Relaxed crystal structures

NiV9O15 (P-1), relaxed in r2SCAN:
{"group": "P-1", "cell": {"a": 7.378, "b": 8.569, "c": 8.883, "alpha": 80.85, "beta": 72.93, "gamma": 67.3}, "sites": [["Ni", "2i", 0.1663, 0.2413, 0.2194], ["V", "2i", 0.0291, 0.16, 0.9819], ["V", "2i", 0.0703, 0.0367, 0.6143], ["V", "2i", 0.1253, 0.3611, 0.5774], ["V", "2i", 0.2212, 0.5634, 0.1837], ["V", "2i", 0.2741, 0.443, 0.8202], ["V", "2i", 0.33, 0.7586, 0.7875], ["V", "2i", 0.3742, 0.6409, 0.4175], ["V", "2i", 0.4256, 0.9601, 0.382], ["V", "2i", 0.4821, 0.8369, 0.0118], ["O", "2i", 0.0763, 0.338, 0.8237], ["O", "2i", 0.0877, 0.985, 0.8363], ["O", "2i", 0.0951, 0.6744, 0.8413], ["O", "2i", 0.1114, 0.4191, 0.3624], ["O", "2i", 0.112, 0.7277, 0.3639], ["O", "2i", 0.1277, 0.0575, 0.3763], ["O", "2i", 0.2757, 0.7389, 0.0279], ["O", "2i", 0.2913, 0.0725, 0.0299], ["O", "2i", 0.2913, 0.3918, 0.035], ["O", "2i", 0.3105, 0.1237, 0.5611], ["O", "2i", 0.3117, 0.8116, 0.5656], ["O", "2i", 0.3259, 0.4623, 0.5761], ["O", "2i", 0.4812, 0.1341, 0.2253], ["O", "2i", 0.4828, 0.4757, 0.2391], ["O", "2i", 0.4894, 0.7867, 0.237]]}

Ba3NiRuIrO9 (P-3m1), relaxed in r2SCAN:
{"group": "P-3m1", "cell": {"a": 5.743, "c": 14.184}, "sites": [["Ba", "2c", 0, 0, 0.2486], ["Ba", "2d", "1/3", "2/3", 0.0856], ["Ba", "2d", "1/3", "2/3", 0.4119], ["Ni", "1a", 0, 0, 0], ["Ni", "1b", 0, 0, 0.5], ["Ru", "2d", "1/3", "2/3", 0.6529], ["Ir", "2d", "1/3", "2/3", 0.8435], ["O", "6i", 0.1704, 0.8296, 0.5816], ["O", "6i", 0.17, 0.83, 0.9184], ["O", "6i", 0.4849, 0.5151, 0.7491]]}

Ca2NiOsO6 (P21/c), relaxed in r2SCAN:
{"group": "P2_1/c", "cell": {"a": 5.335, "b": 5.557, "c": 9.254, "beta": 124.9}, "sites": [["Ca", "4e", 0.2339, 0.0588, 0.7493], ["Ni", "2a", 0, 0, 0], ["Os", "2d", 0.5, 0, 0.5], ["O", "4e", 0.1605, 0.1945, 0.4521], ["O", "4e", 0.2659, 0.7095, 0.4526], ["O", "4e", 0.3502, 0.0287, 0.2572]]}

Ca2NiOsO6 (P21/c), relaxed in r2SCANh:
{"group": "P2_1/c", "cell": {"a": 5.33, "b": 5.577, "c": 9.261, "beta": 125.25}, "sites": [["Ca", "4e", 0.2361, 0.0569, 0.7508], ["Ni", "2a", 0, 0, 0], ["Os", "2d", 0.5, 0, 0.5], ["O", "4e", 0.1678, 0.1922, 0.4559], ["O", "4e", 0.2579, 0.7101, 0.4491], ["O", "4e", 0.351, 0.0318, 0.2595]]}

Li6MgNi7O16 (P-1), relaxed in r2SCAN:
{"group": "P-1", "cell": {"a": 4.868, "b": 5.052, "c": 11.16, "alpha": 80.01, "beta": 85.35, "gamma": 79.51}, "sites": [["Li", "2i", 0.2314, 0.6787, 0.8036], ["Li", "2i", 0.2451, 0.9409, 0.56], ["Li", "2i", 0.2487, 0.4256, 0.068], ["Mg", "1a", 0, 0, 0], ["Ni", "1g", 0, 0.5, 0.5], ["Ni", "2i", 0.0116, 0.7603, 0.2488], ["Ni", "2i", 0.4922, 0.1197, 0.8756], ["Ni", "2i", 0.4972, 0.3642, 0.6243], ["O", "2i", 0.1265, 0.5394, 0.6508], ["O", "2i", 0.1383, 0.8033, 0.4165], ["O", "2i", 0.1404, 0.3321, 0.9032], ["O", "2i", 0.1438, 0.0618, 0.1562], ["O", "2i", 0.3459, 0.0406, 0.7376], ["O", "2i", 0.3633, 0.3002, 0.4832], ["O", "2i", 0.3858, 0.5831, 0.2246], ["O", "2i", 0.3935, 0.8062, 0.9769]]}

Ag3Ni3TeO8 (C2/m), relaxed in r2SCAN:
{"group": "C2/m", "cell": {"a": 10.428, "b": 5.95, "c": 6.086, "beta": 107.13}, "sites": [["Ag", "2a", 0, 0, 0], ["Ag", "4e", 0.25, 0.25, 0], ["Ni", "2c", 0, 0, 0.5], ["Ni", "4f", 0.25, 0.25, 0.5], ["Te", "2d", 0, 0.5, 0.5], ["O", "4i", 0.1833, 0, 0.6725], ["O", "4i", 0.3112, 0, 0.3222], ["O", "8j", 0.0468, 0.2588, 0.3198]]}

Ba3NiRuOsO9 (P-3m1), relaxed in r2SCAN:
{"group": "P-3m1", "cell": {"a": 5.753, "c": 14.103}, "sites": [["Ba", "2c", 0, 0, 0.252], ["Ba", "2d", "1/3", "2/3", 0.0875], ["Ba", "2d", "1/3", "2/3", 0.4132], ["Ni", "1a", 0, 0, 0], ["Ni", "1b", 0, 0, 0.5], ["Ru", "2d", "1/3", "2/3", 0.6555], ["Os", "2d", "1/3", "2/3", 0.8425], ["O", "6i", 0.1707, 0.8293, 0.5827], ["O", "6i", 0.1715, 0.8285, 0.917], ["O", "6i", 0.4873, 0.5127, 0.7505]]}
